Relaxed point defects in In4GeS4 (Pa-3)

Each is one defect in a periodic cell, named by the atoms that it adds and removes. Nearby atoms may have rearranged, and its site needn't be the most stable one. Unless it was free, the lattice is the bulk crystal's, which may come from another functional.

One interstitial H atom (Ge8HIn32S32, charge +1), loosely relaxed in HSE06:
73
Lattice="12.3044 0 0 0 12.3044 0 0 0 12.3044" pbc="T T T"
In 11.562 2.786 0.423
In 6.893 8.959 0.392
In 8.951 5.739 0.712
In 9.528 11.883 0.721
S 9.196 2.092 0.939
S 11.369 5.217 0.936
S 9.244 8.243 0.936
S 7.098 11.376 0.919
Ge 1.24 1.26 1.242
Ge 4.876 7.475 1.185
S 5.197 3.096 2.091
S 0.946 9.214 2.07
In 5.788 5.476 2.603
In 2.752 2.772 2.748
In 3.375 8.935 2.746
In 0.423 11.579 2.766
S 4.072 11.364 3.046
S 2.093 5.217 3.072
S 8.238 5.217 3.095
S 10.217 11.361 3.088
In 6.582 11.55 3.344
In 8.918 2.767 3.37
In 11.869 5.432 3.361
In 9.542 8.926 3.372
S 11.346 3.072 4.065
S 7.096 9.189 4.056
Ge 7.46 1.204 4.87
Ge 11.06 7.423 4.88
S 5.1 5.113 5.092
S 3.078 2.114 5.193
S 3.107 8.253 5.195
S 0.94 11.385 5.195
In 3.364 11.889 5.405
In 2.609 5.802 5.453
In 0.724 8.965 5.716
In 5.459 2.621 5.783
H 5.903 5.916 5.894
In 11.532 3.366 6.575
In 6.861 9.565 6.554
In 8.942 0.412 6.892
In 9.543 6.577 6.86
S 11.359 0.942 7.092
S 9.17 4.08 7.093
S 7.076 7.097 7.072
S 9.234 10.204 7.089
Ge 4.879 11.08 7.399
Ge 1.19 4.887 7.453
S 5.202 3.12 8.235
S 0.941 9.257 8.222
In 5.719 0.738 8.948
In 2.753 3.391 8.916
In 0.398 6.906 8.936
In 3.375 9.561 8.906
S 2.076 0.963 9.198
S 8.224 0.958 9.242
S 4.061 7.116 9.169
S 10.189 7.109 9.233
In 11.866 0.748 9.523
In 8.909 3.395 9.539
In 6.557 6.881 9.538
In 9.538 9.553 9.533
S 11.344 3.114 10.216
S 7.094 9.252 10.184
Ge 11.05 11.064 11.04
Ge 7.402 4.902 11.054
S 3.053 4.089 11.344
S 3.096 10.237 11.343
S 5.196 0.958 11.368
S 0.926 7.112 11.354
In 3.35 6.598 11.531
In 2.766 0.443 11.564
In 5.413 3.381 11.867
In 0.73 9.543 11.86

One interstitial H atom (Ge8HIn32S32, atomic moments summing to 0.7 μB), loosely relaxed in HSE06:
73
Lattice="12.3044 0 0 0 12.3044 0 0 0 12.3044" pbc="T T T"
In 11.565 2.791 0.41
In 6.889 8.963 0.375
In 8.956 5.749 0.713
In 9.528 11.896 0.717
S 9.192 2.108 0.924
S 11.375 5.22 0.937
S 9.251 8.259 0.918
S 7.099 11.381 0.912
Ge 1.24 1.264 1.242
Ge 4.876 7.471 1.183
S 5.209 3.092 2.11
S 0.932 9.212 2.082
In 5.8 5.481 2.621
In 3.374 8.94 2.744
In 2.759 2.776 2.755
In 0.412 11.585 2.766
S 4.058 11.379 3.038
S 2.112 5.231 3.073
S 8.261 5.23 3.108
S 10.205 11.371 3.091
In 6.57 11.555 3.338
In 8.922 2.774 3.368
In 11.884 5.43 3.361
In 9.538 8.928 3.363
S 7.081 9.184 4.035
S 11.36 3.064 4.054
Ge 7.455 1.206 4.87
Ge 11.06 7.422 4.876
S 5.117 5.123 5.11
S 3.073 2.127 5.207
S 3.115 8.27 5.205
S 0.94 11.387 5.194
In 3.363 11.902 5.405
In 2.628 5.815 5.46
In 0.723 8.967 5.724
In 5.46 2.632 5.796
H 5.936 5.953 5.935
In 6.854 9.564 6.536
In 11.536 3.362 6.565
In 9.541 6.556 6.848
In 8.941 0.4 6.887
S 11.358 0.937 7.093
S 9.163 4.06 7.082
S 7.071 7.093 7.064
S 9.236 10.189 7.075
Ge 1.194 4.888 7.449
Ge 4.876 11.079 7.4
S 0.925 9.265 8.233
S 5.216 3.124 8.256
In 2.756 3.387 8.922
In 0.383 6.904 8.933
In 3.368 9.555 8.909
In 5.731 0.732 8.953
S 8.239 0.941 9.248
S 2.085 0.951 9.194
S 4.039 7.102 9.156
S 10.169 7.093 9.229
In 11.875 0.744 9.522
In 8.909 3.388 9.537
In 6.539 6.871 9.534
In 9.53 9.547 9.525
S 11.355 3.117 10.201
S 7.079 9.254 10.161
Ge 11.047 11.061 11.038
Ge 7.401 4.898 11.058
S 5.195 0.952 11.372
S 3.043 4.072 11.358
S 0.917 7.109 11.351
S 3.097 10.219 11.357
In 3.342 6.586 11.531
In 2.766 0.431 11.566
In 5.412 3.375 11.882
In 0.724 9.538 11.872

One interstitial H atom (Ge8HIn32S32, charge -1), relaxed in HSE06:
73
Lattice="12.3044 0 0 0 12.3044 0 0 0 12.3044" pbc="T T T"
In 11.604 2.853 0.536
In 6.882 8.961 0.461
H 2.593 4.557 0.844
In 9.532 11.916 0.769
In 8.967 5.746 0.854
S 9.237 2.121 1.012
S 9.241 8.268 0.991
S 7.1 11.401 0.955
Ge 1.227 1.172 1.212
S 11.378 5.24 1.165
Ge 4.903 7.406 1.231
S 5.371 2.916 2.033
S 2.36 4.924 2.143
S 0.945 9.179 2.078
In 2.936 2.511 2.649
In 5.603 5.35 2.732
In 3.384 8.896 2.777
In 0.414 11.533 2.78
S 4.061 11.354 3.028
S 10.212 11.375 3.125
S 8.127 5.234 3.164
In 8.947 2.844 3.447
In 9.497 8.943 3.441
In 6.573 11.642 3.382
In 12.241 5.425 3.603
S 7.051 9.269 4.08
S 11.361 3.083 4.152
Ge 7.383 1.333 4.906
Ge 10.985 7.399 4.9
S 3.036 2.066 5.124
S 4.884 5.244 5.103
In 2.353 5.727 5.161
S 3.015 8.24 5.188
S 0.912 11.393 5.214
In 3.347 11.858 5.392
In 5.372 2.87 5.662
In 0.641 8.953 5.736
In 6.838 9.515 6.594
In 11.549 3.418 6.667
In 8.869 0.491 6.919
In 9.49 6.645 6.913
S 11.3 0.971 7.147
S 7.033 7.077 7.089
S 9.177 10.277 7.147
S 9.171 4.117 7.159
Ge 1.233 4.949 7.438
Ge 4.867 11.063 7.381
S 5.183 3.105 8.17
S 0.915 9.233 8.26
In 2.739 3.376 8.826
In 5.698 0.752 8.883
In 3.348 9.555 8.874
In 0.373 6.859 8.993
S 2.042 0.938 9.158
S 4.086 7.141 9.153
S 8.194 1.01 9.29
S 10.165 7.153 9.298
In 6.594 6.907 9.542
In 11.839 0.767 9.564
In 8.929 3.445 9.59
In 9.512 9.594 9.575
S 7.079 9.281 10.245
S 11.351 3.12 10.31
Ge 7.458 4.963 11.119
Ge 11.047 11.077 11.086
S 3.199 4.116 11.195
S 5.172 0.932 11.306
S 3.082 10.21 11.324
S 0.948 7.083 11.407
In 2.74 0.41 11.51
In 3.406 6.661 11.503
In 5.51 3.348 11.835
In 0.718 9.519 11.877
